Relaxed surfaces of BaSr3Be4Si4 (P-3m1)

Miller indices refer to the conventional cell with roughly a = 4.1 Å, c = 18.8 Å. A slab's termination, or an adsorbate's site, needn't be the most stable one. Unless it was free, the lattice is the bulk crystal's, which may come from another functional.

A (0001) slab (1 Ba, 4 Be, 4 Si and 3 Sr atoms), relaxed in r2SCAN with the first 6 atoms held:
12
Lattice="4.0618 0 0 -2.0309 3.5177 0 0 0 32.0193" pbc="T T F"
Be 2.031 1.173 12.469
Si 0 2.345 12.474
Sr 0 0 14.755
Si 2.031 1.173 17.036
Be 0 2.345 17.042
Sr 0 0 19.333
Be 0 2.345 7.814
Si 2.031 1.173 7.935
Sr 0 0 10.11
Si 0 2.345 21.649
Be 2.031 1.173 21.663
Ba 0 0 23.935

A (01-14) slab (4 Ba, 16 Be, 16 Si and 12 Sr atoms), relaxed in r2SCAN:
48
Lattice="4.0618 0 0 0 23.4246 0 0 0 25.3756" pbc="T T F"
Sr 2.031 6.117 8.243
Be 2.031 2.969 8.261
Si 0 8.504 8.276
Sr 2.031 17.621 8.284
Si 0 19.982 8.293
Be 2.031 14.46 8.371
Ba 0 23.239 8.364
Sr 0 11.607 8.586
Si 0 3.431 8.758
Si 0 14.936 8.868
Be 2.031 9.215 8.994
Be 2.031 20.727 9.01
Be 0 4.892 10.673
Be 0 16.418 10.751
Si 2.031 22.267 10.822
Si 2.031 10.702 10.857
Ba 2.031 2.118 11.335
Sr 0 8.045 11.32
Sr 0 19.607 11.316
Sr 2.031 13.826 11.376
Si 2.031 5.532 11.608
Si 2.031 17.049 11.667
Be 0 11.356 11.802
Be 0 22.912 11.8
Be 2.031 6.852 13.576
Be 2.031 18.407 13.574
Si 0 12.715 13.708
Si 0 0.807 13.767
Ba 0 4.221 14.041
Sr 0 15.937 13.999
Sr 2.031 10.156 14.059
Sr 2.031 21.719 14.055
Si 0 19.062 14.519
Si 0 7.496 14.554
Be 2.031 13.346 14.625
Be 2.031 1.447 14.703
Be 0 9.036 16.366
Be 0 20.548 16.382
Si 2.031 14.827 16.507
Si 2.031 2.908 16.618
Sr 2.031 18.156 16.79
Ba 2.031 6.524 17.012
Be 0 15.304 17.004
Sr 0 0.222 17.132
Be 0 3.37 17.115
Si 2.031 9.781 17.083
Sr 0 12.143 17.091
Si 2.031 21.259 17.1

A (10-14) slab (4 Ba, 16 Be, 16 Si and 12 Sr atoms), relaxed in r2SCAN:
48
Lattice="4.0618 0 0 0 23.4246 0 0 0 25.3799" pbc="T T F"
Ba 0 14.818 7.991
Si 2.031 12.308 8.197
Si 2.031 0.733 8.278
Sr 0 3.096 8.26
Be 0 6.269 8.35
Be 0 18.135 8.399
Sr 2.031 9.163 8.51
Sr 2.031 21.046 8.61
Si 2.031 5.802 8.841
Be 0 11.556 8.915
Si 2.031 17.7 8.895
Be 0 0.001 9.013
Be 2.031 4.33 10.726
Si 0 10.002 10.748
Be 2.031 16.207 10.767
Si 0 21.92 10.867
Sr 2.031 1.151 11.312
Ba 2.031 12.872 11.315
Sr 0 6.923 11.361
Sr 0 18.8 11.401
Si 0 3.694 11.641
Be 2.031 9.369 11.719
Si 0 15.564 11.667
Be 2.031 21.266 11.821
Be 0 2.341 13.559
Si 2.031 8.042 13.713
Be 0 14.237 13.661
Si 2.031 19.913 13.739
Sr 2.031 4.807 13.979
Sr 2.031 16.684 14.019
Ba 0 10.735 14.065
Sr 0 22.455 14.068
Si 2.031 1.687 14.513
Be 0 7.399 14.613
Si 2.031 13.604 14.632
Be 0 19.276 14.654
Be 2.031 0.18 16.367
Si 0 5.906 16.485
Be 2.031 12.051 16.465
Si 0 17.804 16.539
Sr 0 2.56 16.77
Sr 0 14.444 16.87
Be 2.031 5.472 16.981
Be 2.031 17.338 17.03
Sr 2.031 20.51 17.119
Si 0 22.873 17.102
Si 0 11.299 17.183
Ba 2.031 8.788 17.388

A (11-28) slab (7 Ba, 28 Be, 28 Si and 21 Sr atoms), relaxed in r2SCAN:
84
Lattice="7.0353 0 0 0 24.7932 0 0 0 25.2285" pbc="T T F"
Ba 6.959 14.296 7.743
Sr 0.101 7.87 7.916
Sr 6.963 1.78 7.983
Sr 0.074 20.475 8.002
Si 1.135 4.879 8.143
Si 5.946 11.068 8.064
Si 1.114 17.502 8.192
Si 5.917 23.586 8.165
Be 0.951 10.646 8.408
Be 6.115 4.55 8.49
Be 6.093 17.137 8.526
Be 0.938 23.246 8.495
Ba 3.446 12.813 9.317
Be 4.791 9.582 9.442
Sr 3.519 0.4 9.517
Be 2.28 3.46 9.542
Sr 3.538 6.497 9.486
Si 2.464 9.545 9.486
Sr 3.521 19.087 9.532
Si 4.612 3.454 9.594
Be 2.245 16.046 9.575
Si 4.578 16.025 9.592
Si 2.437 22.151 9.604
Be 4.767 22.154 9.559
Si 5.911 8.18 10.906
Si 1.154 2.09 11.011
Be 5.843 2.131 11.049
Be 1.226 8.225 10.958
Si 1.113 14.651 11.017
Si 5.889 20.778 11.024
Be 5.812 14.683 11.052
Be 1.198 20.813 11.06
Sr 0.057 5.248 11.217
Ba 6.988 11.54 11.235
Sr 0.024 17.809 11.244
Sr 7.005 23.926 11.226
Be 2.328 0.811 12.607
Si 4.632 0.81 12.608
Sr 3.533 3.874 12.611
Si 2.442 6.928 12.601
Be 4.731 6.92 12.565
Ba 3.518 10.154 12.614
Si 4.593 13.379 12.628
Sr 3.503 16.433 12.617
Si 2.404 19.497 12.62
Be 4.708 19.496 12.622
Sr 3.518 22.55 12.614
Be 2.304 13.387 12.663
Sr 7.011 2.498 13.984
Ba 0.047 8.767 13.994
Sr 6.979 15.059 14.011
Sr 0.031 21.174 14.002
Be 1.223 5.624 14.176
Si 5.923 5.656 14.211
Be 1.192 18.176 14.18
Si 5.881 18.217 14.217
Si 1.147 24.322 14.205
Be 5.837 24.287 14.169
Si 1.124 12.127 14.322
Be 5.809 12.082 14.27
Si 2.457 4.282 15.636
Si 2.424 16.853 15.634
Si 4.598 22.949 15.625
Sr 3.514 1.22 15.697
Be 4.791 4.261 15.653
Si 4.571 10.762 15.743
Sr 3.497 13.81 15.743
Be 4.756 16.847 15.686
Sr 3.517 19.907 15.712
Be 2.269 22.946 15.67
Be 2.244 10.725 15.786
Ba 3.589 7.495 15.912
Be 0.943 3.17 16.703
Be 0.921 15.757 16.739
Be 6.098 21.854 16.733
Be 6.084 9.661 16.821
Si 5.921 2.805 17.037
Si 5.9 15.428 17.085
Si 1.119 21.514 17.064
Si 1.089 9.239 17.165
Sr 0.073 18.527 17.245
Sr 6.961 24.625 17.226
Sr 6.934 12.437 17.313
Ba 0.076 6.011 17.486
